Relaxed structures from a DFT study of Pd on W's site at the coherent twin boundary on (112) in W (Im-3m)

They can include metastable forms and reference structures, such as a clean host or a free molecule. Learned potentials proposed many of the starting structures, and made any amorphous part.

A guest at one site (PdW167), relaxed in r2SCAN with the slip held:
168
Lattice="0 -8.9631 0 8.2331 4.4815 0 0 0 36.4246" pbc="T T T"
W 0.911 -6.722 1.213
W 3.657 -6.722 1.214
W 0.911 -2.241 1.214
W 3.654 -2.241 1.213
W 6.403 -2.241 1.216
W 6.402 2.241 1.216
W 0.003 -4.481 2.51
W 2.746 -4.482 2.507
W 5.487 -4.481 2.508
W 0.003 -0.001 2.51
W 2.746 0 2.507
W 5.487 -0.001 2.508
W 1.837 -6.722 3.807
W 1.833 -2.241 3.805
W 4.58 -2.241 3.804
W 7.317 -2.241 3.795
W 4.577 2.241 3.814
W 7.32 2.241 3.804
W 0.923 -4.484 5.089
W 3.67 -4.484 5.092
W 6.417 -4.48 5.094
W 0.923 0.002 5.089
W 3.67 0.003 5.092
W 6.417 -0.002 5.094
W 0.012 -6.722 6.373
W 2.733 -6.722 6.403
W 0.003 -2.241 6.391
W 2.744 -2.241 6.38
W 5.49 -2.241 6.397
W 5.502 2.241 6.4
W 4.58 -4.486 7.648
W 4.58 0.004 7.648
W 1.851 -4.479 7.664
W 7.341 -4.465 7.672
W 1.851 -0.002 7.664
W 7.341 -0.016 7.672
Pd 0.823 -6.722 9.022
W 3.688 -6.722 9.022
W 0.916 -2.241 9.022
W 3.648 -2.241 9.022
W 6.3 -2.241 9.022
W 6.409 2.241 9.022
W 1.851 -4.479 10.381
W 4.58 -4.486 10.397
W 7.341 -4.465 10.373
W 1.851 -0.002 10.381
W 4.58 0.004 10.397
W 7.341 -0.016 10.373
W 2.733 -6.722 11.642
W 5.49 -2.241 11.647
W 5.502 2.241 11.645
W 0.012 -6.722 11.672
W 0.003 -2.241 11.653
W 2.744 -2.241 11.664
W 0.923 -4.484 12.956
W 3.67 -4.484 12.952
W 6.417 -4.48 12.951
W 0.923 0.002 12.956
W 3.67 0.003 12.952
W 6.417 -0.002 12.951
W 1.837 -6.722 14.238
W 1.833 -2.241 14.24
W 4.58 -2.241 14.241
W 4.577 2.241 14.23
W 7.32 2.241 14.241
W 7.317 -2.241 14.25
W 0.003 -4.481 15.535
W 2.746 -4.482 15.537
W 5.487 -4.481 15.537
W 0.003 -0.001 15.535
W 2.746 0 15.537
W 5.487 -0.001 15.537
W 0.911 -6.722 16.832
W 3.657 -6.722 16.83
W 0.911 -2.241 16.831
W 3.654 -2.241 16.832
W 6.403 -2.241 16.829
W 6.402 2.241 16.829
W 1.825 -4.482 18.125
W 4.571 -4.48 18.125
W 7.313 -4.482 18.127
W 1.825 0.001 18.125
W 4.571 -0.001 18.125
W 7.313 0.001 18.127
W 2.74 -6.722 19.42
W 2.739 -2.241 19.421
W 5.482 -2.241 19.421
W 8.228 -2.241 19.42
W 5.483 2.241 19.421
W 8.228 2.241 19.421
W 0.908 -4.482 20.716
W 3.652 -4.482 20.717
W 6.397 -4.482 20.716
W 0.908 0 20.716
W 3.652 0 20.717
W 6.397 0.001 20.716
W 1.82 -6.722 22.013
W 1.821 -2.241 22.013
W 4.566 -2.241 22.012
W 7.31 -2.241 22.013
W 4.565 2.241 22.013
W 7.309 2.241 22.012
W 2.734 -4.481 23.3
W 5.478 -4.481 23.3
W 8.222 -4.481 23.3
W 2.734 0 23.3
W 5.478 0 23.3
W 8.222 0 23.3
W 0.919 -6.722 24.6
W 3.663 -6.722 24.6
W 0.919 -2.241 24.6
W 3.663 -2.241 24.6
W 6.407 -2.241 24.6
W 6.407 2.241 24.601
W 1.83 -4.481 25.864
W 4.574 -4.482 25.863
W 7.319 -4.481 25.864
W 1.83 0 25.864
W 4.574 0 25.863
W 7.319 0 25.864
W 0.028 -6.722 27.235
W 2.773 -6.722 27.235
W 0.029 -2.241 27.235
W 2.773 -2.241 27.235
W 5.517 -2.241 27.235
W 5.517 2.241 27.235
W 1.83 -4.481 28.605
W 4.574 -4.482 28.606
W 7.319 -4.481 28.605
W 1.83 0 28.605
W 4.574 0 28.606
W 7.319 0 28.605
W 0.919 -6.722 29.869
W 3.663 -6.722 29.869
W 0.919 -2.241 29.869
W 3.663 -2.241 29.869
W 6.407 -2.241 29.869
W 6.407 2.241 29.869
W 2.734 -4.481 31.169
W 5.478 -4.481 31.169
W 8.222 -4.481 31.169
W 2.734 0 31.169
W 5.478 0 31.169
W 8.222 0 31.169
W 1.82 -6.722 32.456
W 1.821 -2.241 32.456
W 4.566 -2.241 32.457
W 7.31 -2.241 32.456
W 4.565 2.241 32.456
W 7.309 2.241 32.457
W 0.908 -4.482 33.753
W 3.652 -4.482 33.753
W 6.397 -4.482 33.753
W 0.908 0 33.753
W 3.652 0 33.753
W 6.397 0.001 33.753
W 2.74 -6.722 35.049
W 2.739 -2.241 35.049
W 5.482 -2.241 35.049
W 8.228 -2.241 35.049
W 5.483 2.241 35.048
W 8.228 2.241 35.049
W 1.825 -4.482 36.344
W 4.571 -4.48 36.345
W 7.313 -4.482 36.342
W 1.825 0.001 36.344
W 4.571 -0.001 36.345
W 7.313 0.001 36.342

A guest at one site (PdW167), relaxed in r2SCAN with the slip held:
168
Lattice="0 -8.9631 0 8.2331 4.4815 0 0 0 36.4246" pbc="T T T"
W 0.914 -6.721 1.216
W 3.658 -6.722 1.216
W 0.914 -2.242 1.216
W 3.658 -2.241 1.216
W 6.401 -2.242 1.215
W 6.401 2.242 1.215
W 0 -4.482 2.51
W 2.746 -4.482 2.511
W 5.494 -4.482 2.509
W 0.001 0 2.507
W 2.75 0 2.508
W 5.485 0 2.52
W 1.838 -6.724 3.807
W 1.838 -2.239 3.807
W 4.587 -2.237 3.807
W 7.326 -2.237 3.806
W 4.587 2.237 3.807
W 7.326 2.237 3.806
W 0.929 -4.482 5.093
W 3.683 -4.482 5.078
W 6.418 -4.482 5.1
W 0.918 0 5.061
W 3.651 0 5.119
W 6.433 0 5.102
W 0.027 -6.756 6.409
W 2.767 -6.704 6.387
W 2.767 -2.259 6.387
W 0.027 -2.207 6.409
W 5.502 -2.237 6.387
W 5.502 2.237 6.387
W 1.849 -4.482 7.637
Pd 1.891 0 7.644
W 4.589 -4.482 7.667
W 7.308 -4.482 7.671
W 4.639 0 7.651
W 7.357 0 7.667
W 0.874 -6.707 9.043
W 3.645 -6.75 8.99
W 0.874 -2.256 9.043
W 3.645 -2.213 8.99
W 6.392 -2.241 9.031
W 6.392 2.241 9.031
W 1.826 0 10.34
W 1.829 -4.482 10.378
W 4.561 -4.482 10.384
W 7.32 -4.482 10.402
W 4.583 0 10.392
W 7.31 0 10.399
W 8.231 -2.24 11.646
W 8.231 2.24 11.646
W 2.738 -6.733 11.651
W 2.738 -2.23 11.651
W 5.479 -2.241 11.657
W 5.479 2.241 11.657
W 0.922 -4.482 12.95
W 3.659 -4.482 12.95
W 0.915 0 12.947
W 3.657 0 12.943
W 6.405 -4.482 12.955
W 6.409 0 12.956
W 1.831 -6.723 14.236
W 1.831 -2.24 14.236
W 4.575 -2.241 14.24
W 7.32 -2.239 14.24
W 4.575 2.241 14.24
W 7.32 2.239 14.24
W 0.001 -4.482 15.536
W 2.744 -4.482 15.533
W 5.488 -4.482 15.536
W 0.001 0 15.533
W 2.744 0 15.533
W 5.487 0 15.534
W 0.915 -6.722 16.83
W 3.658 -6.723 16.83
W 0.915 -2.241 16.83
W 3.658 -2.241 16.83
W 6.404 -2.241 16.83
W 6.404 2.241 16.83
W 1.829 -4.482 18.126
W 4.573 -4.482 18.124
W 7.318 -4.482 18.124
W 1.829 0 18.124
W 4.574 0 18.125
W 7.318 0 18.124
W 0 -6.723 19.42
W 2.745 -6.723 19.42
W 0 -2.24 19.42
W 2.745 -2.24 19.42
W 5.489 -2.241 19.421
W 5.489 2.241 19.421
W 0.914 -4.482 20.716
W 3.658 -4.482 20.717
W 6.403 -4.482 20.716
W 0.914 0 20.716
W 3.658 0 20.716
W 6.403 0 20.716
W 1.827 -6.722 22.012
W 1.827 -2.241 22.012
W 4.571 -2.241 22.012
W 7.316 -2.241 22.013
W 4.571 2.241 22.012
W 7.316 2.241 22.013
W 2.74 -4.482 23.299
W 5.484 -4.482 23.299
W 8.229 -4.482 23.299
W 2.74 0 23.3
W 5.484 0 23.299
W 8.229 0 23.3
W 0.923 -6.722 24.6
W 3.668 -6.723 24.6
W 0.923 -2.241 24.6
W 3.668 -2.24 24.6
W 6.412 -2.241 24.6
W 6.412 2.241 24.6
W 1.835 -4.482 25.865
W 4.579 -4.482 25.864
W 7.322 -4.482 25.864
W 1.833 0 25.865
W 4.579 0 25.865
W 7.323 0 25.865
W 0.022 -6.723 27.235
W 2.766 -6.722 27.234
W 0.022 -2.24 27.235
W 2.766 -2.241 27.234
W 5.511 -2.241 27.235
W 5.511 2.241 27.235
W 1.818 -4.482 28.607
W 4.563 -4.482 28.605
W 7.309 -4.482 28.606
W 1.82 0 28.607
W 4.562 0 28.606
W 7.308 0 28.607
W 0.91 -6.722 29.87
W 3.655 -6.722 29.87
W 0.91 -2.241 29.87
W 3.655 -2.241 29.87
W 6.398 -2.24 29.869
W 6.398 2.24 29.869
W 2.726 -4.482 31.17
W 5.471 -4.482 31.17
W 8.214 -4.482 31.17
W 2.726 0 31.171
W 5.47 0 31.17
W 8.214 0 31.171
W 1.815 -6.722 32.457
W 1.815 -2.241 32.457
W 4.559 -2.241 32.458
W 7.304 -2.241 32.458
W 4.559 2.241 32.458
W 7.304 2.241 32.458
W 0.903 -4.482 33.755
W 3.647 -4.482 33.754
W 6.392 -4.482 33.755
W 0.904 0 33.755
W 3.648 0 33.755
W 6.391 0 33.754
W 8.224 -2.24 35.048
W 8.224 2.24 35.048
W 2.736 -6.722 35.05
W 2.736 -2.241 35.05
W 5.481 -2.242 35.05
W 5.481 2.242 35.05
W 1.824 -4.482 36.344
W 4.566 -4.482 36.345
W 7.313 -4.482 36.345
W 1.824 0 36.346
W 4.57 0 36.346
W 7.311 0 36.346

A guest at one site (PdW167), relaxed in r2SCAN with the slip held:
168
Lattice="0 -8.9631 0 8.2331 4.4815 0 0 0 36.4246" pbc="T T T"
W 0.918 -6.722 1.212
W 3.655 -6.722 1.221
W 0.916 -2.241 1.213
W 3.662 -2.241 1.211
W 6.402 -2.241 1.209
W 6.404 2.241 1.212
W 0.004 -4.482 2.507
W 2.752 -4.485 2.507
W 5.491 -4.483 2.505
W 0.004 0.001 2.507
W 2.752 0.003 2.507
W 5.491 0.002 2.505
W 1.819 -6.722 3.824
W 1.844 -2.241 3.793
W 4.581 -2.241 3.808
W 7.316 -2.241 3.778
W 4.596 2.241 3.811
W 7.322 2.241 3.8
W 0.935 -4.452 5.075
W 3.673 -4.488 5.086
W 6.435 -4.458 5.104
W 0.935 -0.03 5.075
W 3.673 0.006 5.086
W 6.435 -0.024 5.104
Pd 0.049 -6.722 6.396
W 2.783 -6.722 6.378
W 2.733 -2.241 6.398
W 5.464 -2.241 6.39
W 5.504 2.241 6.395
W 8.225 2.241 6.387
W 1.806 -4.509 7.627
W 1.806 0.027 7.627
W 4.581 -4.479 7.651
W 7.306 -4.489 7.678
W 4.581 -0.003 7.651
W 7.306 0.008 7.678
W 3.653 -6.722 9.017
W 0.897 -2.241 9.014
W 3.631 -2.241 9.014
W 6.387 -2.241 9.015
W 6.378 2.241 9.037
W 0.915 -6.722 9.05
W 1.835 -4.489 10.376
W 4.574 -4.481 10.392
W 7.319 -4.488 10.392
W 1.835 0.008 10.376
W 4.574 0 10.392
W 7.319 0.007 10.392
W 8.228 -2.241 11.648
W 2.744 -6.722 11.661
W 0.002 -2.241 11.652
W 2.739 -2.241 11.655
W 5.487 -2.241 11.653
W 5.484 2.241 11.662
W 0.923 -4.481 12.953
W 3.666 -4.48 12.951
W 6.413 -4.481 12.955
W 0.923 0 12.953
W 3.666 -0.002 12.951
W 6.413 0 12.955
W 1.834 -6.722 14.238
W 1.835 -2.241 14.24
W 4.579 -2.241 14.24
W 7.323 -2.241 14.242
W 4.58 2.241 14.244
W 7.325 2.241 14.242
W 0.003 -4.482 15.537
W 2.747 -4.48 15.537
W 5.491 -4.481 15.536
W 0.003 0 15.537
W 2.747 -0.001 15.537
W 5.491 0 15.536
W 0.916 -6.722 16.832
W 3.66 -6.722 16.832
W 0.916 -2.241 16.831
W 3.66 -2.241 16.832
W 6.404 -2.241 16.832
W 6.406 2.241 16.833
W 1.83 -4.482 18.127
W 4.574 -4.482 18.127
W 7.318 -4.481 18.127
W 1.83 0 18.127
W 4.574 0.001 18.127
W 7.318 0 18.127
W 2.743 -6.722 19.422
W 2.744 -2.241 19.422
W 5.488 -2.241 19.422
W 8.232 -2.241 19.422
W 5.487 2.241 19.422
W 8.232 2.241 19.423
W 0.912 -4.481 20.717
W 3.656 -4.482 20.717
W 6.401 -4.481 20.718
W 0.912 0 20.717
W 3.656 0 20.717
W 6.401 0 20.718
W 1.824 -6.722 22.014
W 1.824 -2.241 22.014
W 4.569 -2.241 22.013
W 7.313 -2.241 22.014
W 4.569 2.241 22.013
W 7.313 2.241 22.014
W 2.736 -4.481 23.3
W 5.48 -4.481 23.3
W 8.225 -4.482 23.301
W 2.736 0 23.3
W 5.48 0 23.3
W 8.225 0 23.301
W 0.918 -6.722 24.601
W 3.663 -6.722 24.601
W 0.918 -2.241 24.601
W 3.662 -2.241 24.601
W 6.406 -2.241 24.601
W 6.407 2.241 24.601
W 1.827 -4.481 25.865
W 4.572 -4.482 25.865
W 7.316 -4.481 25.865
W 1.827 0 25.865
W 4.572 0 25.865
W 7.316 0 25.865
W 0.016 -6.722 27.235
W 2.76 -6.722 27.235
W 0.016 -2.241 27.236
W 2.76 -2.241 27.235
W 5.505 -2.241 27.236
W 5.504 2.241 27.235
W 1.822 -4.482 28.606
W 4.567 -4.482 28.605
W 7.311 -4.482 28.606
W 1.822 0 28.606
W 4.567 0 28.605
W 7.311 0 28.606
W 0.914 -6.722 29.869
W 3.658 -6.722 29.87
W 0.915 -2.241 29.869
W 3.659 -2.241 29.87
W 6.403 -2.241 29.869
W 6.403 2.241 29.87
W 2.732 -4.482 31.169
W 5.477 -4.482 31.17
W 8.221 -4.481 31.169
W 2.732 0 31.169
W 5.477 0.001 31.17
W 8.221 0 31.169
W 1.821 -6.722 32.457
W 1.821 -2.241 32.457
W 4.566 -2.241 32.457
W 7.311 -2.241 32.458
W 4.565 2.241 32.457
W 7.31 2.241 32.457
W 0.911 -4.481 33.754
W 3.655 -4.481 33.754
W 6.399 -4.483 33.752
W 0.911 0 33.754
W 3.655 -0.001 33.754
W 6.399 0.001 33.752
W 2.744 -6.722 35.05
W 2.741 -2.241 35.049
W 5.488 -2.241 35.049
W 8.23 -2.241 35.048
W 5.487 2.241 35.05
W 8.231 2.241 35.047
W 1.831 -4.482 36.342
W 4.574 -4.48 36.342
W 7.32 -4.482 36.343
W 1.831 0 36.342
W 4.574 -0.002 36.342
W 7.32 0.001 36.343

A guest at one site (PdW167), relaxed in r2SCAN with the slip held:
168
Lattice="0 -8.9631 0 8.2331 4.4815 0 0 0 36.4246" pbc="T T T"
Pd 0.916 -6.722 1.21
W 3.692 -6.722 1.21
W 0.917 -2.241 1.212
W 3.658 -2.241 1.215
W 6.375 -2.241 1.212
W 6.409 2.241 1.207
W 2.729 -4.506 2.491
W 5.496 -4.48 2.507
W 2.729 0.025 2.491
W 5.496 -0.001 2.507
W 8.226 0.025 2.518
W 8.226 4.457 2.518
W 1.847 -6.722 3.83
W 1.84 -2.241 3.804
W 4.567 -2.241 3.792
W 7.345 -2.241 3.773
W 4.579 2.241 3.801
W 7.32 2.241 3.81
W 0.925 -4.483 5.087
W 3.671 -4.478 5.088
W 6.41 -4.478 5.089
W 0.925 0.001 5.087
W 3.671 -0.004 5.088
W 6.41 -0.003 5.089
W 2.743 -6.722 6.398
W 2.744 -2.241 6.386
W 5.496 -2.241 6.375
W 8.228 -2.241 6.389
W 5.485 2.241 6.386
W 8.232 2.241 6.385
W 1.833 -4.48 7.648
W 1.833 -0.002 7.648
W 4.576 -4.482 7.652
W 7.322 -4.483 7.652
W 4.576 0 7.652
W 7.322 0.001 7.652
W 0.9 -6.722 9.023
W 3.643 -6.722 9.014
W 0.904 -2.241 9.023
W 3.646 -2.241 9.02
W 6.39 -2.241 9.019
W 6.393 2.241 9.02
W 1.837 -4.481 10.391
W 4.582 -4.481 10.39
W 7.325 -4.48 10.391
W 1.837 0 10.391
W 4.582 -0.001 10.39
W 7.325 -0.001 10.391
W 0 -6.722 11.656
W 2.744 -6.722 11.654
W 2.744 -2.241 11.655
W 5.488 -2.241 11.655
W 5.488 2.241 11.653
W 8.232 2.241 11.654
W 0.926 -4.482 12.954
W 3.67 -4.482 12.955
W 6.414 -4.482 12.955
W 0.926 0 12.954
W 3.67 0 12.955
W 6.414 0 12.955
W 1.836 -6.722 14.242
W 1.836 -2.241 14.242
W 4.581 -2.241 14.242
W 7.325 -2.241 14.242
W 4.58 2.241 14.242
W 7.325 2.241 14.241
W 0.003 -4.482 15.538
W 2.748 -4.482 15.538
W 5.492 -4.482 15.538
W 0.003 0 15.538
W 2.748 0 15.538
W 5.492 0 15.538
W 0.916 -6.722 16.833
W 3.66 -6.722 16.833
W 0.916 -2.241 16.833
W 3.66 -2.241 16.833
W 6.404 -2.241 16.833
W 6.404 2.241 16.833
W 1.829 -4.482 18.128
W 4.573 -4.482 18.128
W 7.318 -4.482 18.128
W 1.829 0 18.128
W 4.573 0 18.128
W 7.318 0 18.128
W 2.742 -6.722 19.423
W 2.743 -2.241 19.423
W 5.487 -2.241 19.423
W 8.231 -2.241 19.423
W 5.487 2.241 19.423
W 8.231 2.241 19.423
W 0.911 -4.481 20.718
W 3.655 -4.481 20.718
W 6.399 -4.482 20.718
W 0.911 0 20.718
W 3.655 0 20.718
W 6.399 0 20.718
W 1.823 -6.722 22.015
W 1.823 -2.241 22.015
W 4.567 -2.241 22.015
W 7.311 -2.241 22.015
W 4.567 2.241 22.014
W 7.311 2.241 22.014
W 2.734 -4.482 23.301
W 5.478 -4.482 23.301
W 8.223 -4.481 23.301
W 2.734 0 23.301
W 5.478 0 23.301
W 8.223 0 23.301
W 0.916 -6.722 24.602
W 3.66 -6.722 24.601
W 0.916 -2.241 24.601
W 3.66 -2.241 24.602
W 6.405 -2.241 24.601
W 6.405 2.241 24.601
W 1.824 -4.482 25.866
W 4.57 -4.482 25.865
W 7.313 -4.481 25.865
W 1.824 0.001 25.866
W 4.57 0 25.865
W 7.313 0 25.865
W 0.014 -6.722 27.239
W 2.759 -6.722 27.236
W 0.013 -2.241 27.235
W 2.758 -2.241 27.237
W 5.502 -2.241 27.237
W 5.501 2.241 27.235
W 1.823 -4.481 28.608
W 4.568 -4.481 28.607
W 7.312 -4.483 28.603
W 1.823 -0.001 28.608
W 4.568 -0.001 28.607
W 7.312 0.002 28.603
W 0.916 -6.722 29.87
W 3.661 -6.722 29.871
W 0.915 -2.241 29.87
W 3.658 -2.241 29.87
W 6.405 -2.241 29.872
W 6.405 2.241 29.873
W 2.735 -4.482 31.17
W 5.478 -4.48 31.169
W 8.224 -4.482 31.171
W 2.735 0 31.17
W 5.478 -0.002 31.169
W 8.224 0.001 31.171
W 7.31 -2.241 32.45
W 1.825 -6.722 32.456
W 1.823 -2.241 32.458
W 4.569 -2.241 32.457
W 4.56 2.241 32.467
W 7.31 2.241 32.457
W 0.912 -4.482 33.753
W 3.66 -4.485 33.753
W 6.399 -4.485 33.753
W 0.912 0.001 33.753
W 3.66 0.004 33.753
W 6.399 0.003 33.753
W 2.748 -2.241 35.039
W 5.488 -2.241 35.049
W 8.223 -2.241 35.018
W 8.229 2.241 35.046
W 2.722 -6.722 35.077
W 5.503 2.241 35.057
W 1.842 -4.456 36.329
W 4.572 -4.483 36.34
W 1.842 -0.026 36.329
W 4.572 0.002 36.34
W 7.341 -4.456 36.356
W 7.341 -0.025 36.356

A guest at one site (PdW167), relaxed in r2SCAN with the slip held:
168
Lattice="0 -8.9631 0 8.2331 4.4815 0 0 0 36.4246" pbc="T T T"
W 0.903 -6.696 1.223
W 3.639 -6.747 1.195
W 0.903 -2.267 1.223
W 3.639 -2.216 1.195
W 6.407 -2.243 1.212
W 6.407 2.243 1.212
W 2.75 -4.482 2.506
W 5.479 -4.482 2.495
W 0.024 0 2.475
W 2.754 0 2.535
W 5.491 0 2.503
W 8.231 0 2.514
W 1.836 -6.724 3.801
W 1.836 -2.24 3.801
W 4.581 -2.243 3.801
W 7.321 -2.244 3.801
W 4.581 2.243 3.801
W 7.321 2.244 3.801
W 0.925 -4.482 5.085
W 3.671 -4.482 5.087
W 6.42 -4.482 5.077
W 0.921 0 5.088
W 3.673 0 5.094
W 6.411 0 5.087
W 2.741 -6.722 6.385
W 2.741 -2.241 6.385
W 5.488 -2.239 6.389
W 8.23 -2.24 6.386
W 5.488 2.239 6.389
W 8.23 2.24 6.386
W 4.578 -4.482 7.648
W 7.321 -4.482 7.649
W 1.832 0 7.649
W 7.328 0 7.65
W 1.837 -4.482 7.652
W 4.578 0 7.651
W 0.903 -6.723 9.02
W 3.647 -6.721 9.022
W 0.903 -2.24 9.02
W 3.647 -2.242 9.022
W 6.39 -2.24 9.019
W 6.39 2.24 9.019
W 1.836 -4.482 10.392
W 4.583 -4.482 10.39
W 7.326 -4.482 10.39
W 1.838 0 10.39
W 4.582 0 10.391
W 7.325 0 10.39
W 0 -6.723 11.654
W 2.745 -6.722 11.655
W 0 -2.241 11.654
W 2.745 -2.241 11.655
W 5.489 -2.242 11.655
W 5.489 2.242 11.655
W 0.926 -4.482 12.955
W 3.671 -4.482 12.955
W 6.415 -4.482 12.955
W 0.926 0 12.955
W 3.671 0 12.955
W 6.415 0 12.956
W 1.837 -6.722 14.242
W 1.837 -2.241 14.242
W 4.581 -2.241 14.242
W 7.326 -2.241 14.242
W 4.581 2.241 14.242
W 7.326 2.241 14.242
W 0.005 -4.482 15.538
W 2.749 -4.482 15.538
W 5.493 -4.482 15.538
W 0.004 0 15.538
W 2.748 0 15.538
W 5.493 0 15.538
W 0.916 -6.722 16.833
W 3.661 -6.722 16.833
W 0.916 -2.241 16.833
W 3.661 -2.241 16.833
W 6.405 -2.241 16.834
W 6.405 2.241 16.834
W 1.83 -4.482 18.128
W 4.574 -4.482 18.128
W 7.318 -4.482 18.129
W 1.83 0 18.128
W 4.574 0 18.128
W 7.318 0 18.129
W 2.743 -6.722 19.424
W 2.743 -2.241 19.424
W 5.487 -2.241 19.423
W 8.231 -2.241 19.424
W 5.487 2.241 19.423
W 8.231 2.241 19.424
W 0.911 -4.482 20.719
W 3.655 -4.482 20.719
W 6.399 -4.482 20.719
W 0.911 0 20.719
W 3.655 0 20.719
W 6.399 0 20.719
W 1.822 -6.722 22.015
W 1.822 -2.241 22.015
W 4.566 -2.241 22.015
W 7.311 -2.241 22.015
W 4.566 2.241 22.015
W 7.311 2.241 22.015
W 2.733 -4.482 23.302
W 5.477 -4.482 23.301
W 8.221 -4.482 23.302
W 2.733 0 23.302
W 5.477 0 23.302
W 8.222 0 23.302
W 0.915 -6.722 24.602
W 3.659 -6.723 24.603
W 0.915 -2.241 24.602
W 3.659 -2.241 24.603
W 6.403 -2.24 24.602
W 6.403 2.24 24.602
W 1.823 -4.482 25.865
W 4.567 -4.482 25.867
W 7.31 -4.482 25.866
W 1.821 0 25.867
W 4.566 0 25.867
W 7.31 0 25.867
W 0.012 -6.721 27.235
W 2.756 -6.723 27.237
W 0.012 -2.242 27.235
W 2.756 -2.24 27.237
W 5.502 -2.242 27.238
W 5.502 2.242 27.238
W 1.823 -4.482 28.605
W 4.564 -4.482 28.607
W 7.315 -4.482 28.606
W 1.827 0 28.608
W 4.571 0 28.608
W 7.314 0 28.609
W 0.918 -6.722 29.872
W 3.662 -6.722 29.871
W 0.918 -2.241 29.872
W 3.662 -2.241 29.871
W 6.405 -2.243 29.868
W 6.405 2.243 29.868
W 2.734 -4.482 31.172
W 5.481 -4.482 31.17
W 8.219 -4.482 31.163
W 2.738 0 31.169
W 5.472 0 31.18
W 8.221 0 31.17
W 1.823 -6.724 32.456
W 1.823 -2.24 32.456
W 4.571 -2.238 32.456
W 7.311 -2.238 32.456
W 4.571 2.238 32.456
W 7.311 2.238 32.456
W 3.661 -4.482 33.743
W 0.905 0 33.722
W 0.909 -4.482 33.751
W 6.401 -4.482 33.754
W 3.636 0 33.782
W 6.413 0 33.762
W 2.756 -6.696 35.034
W 2.756 -2.267 35.034
W 5.485 -2.239 35.045
W 5.485 2.239 35.045
W 0.021 -6.747 35.062
W 0.021 -2.216 35.062
W 1.83 -4.482 36.341
W 4.57 -4.482 36.345
W 7.288 -4.482 36.341
Pd 1.83 0 36.341
W 4.605 0 36.341
W 7.322 0 36.337
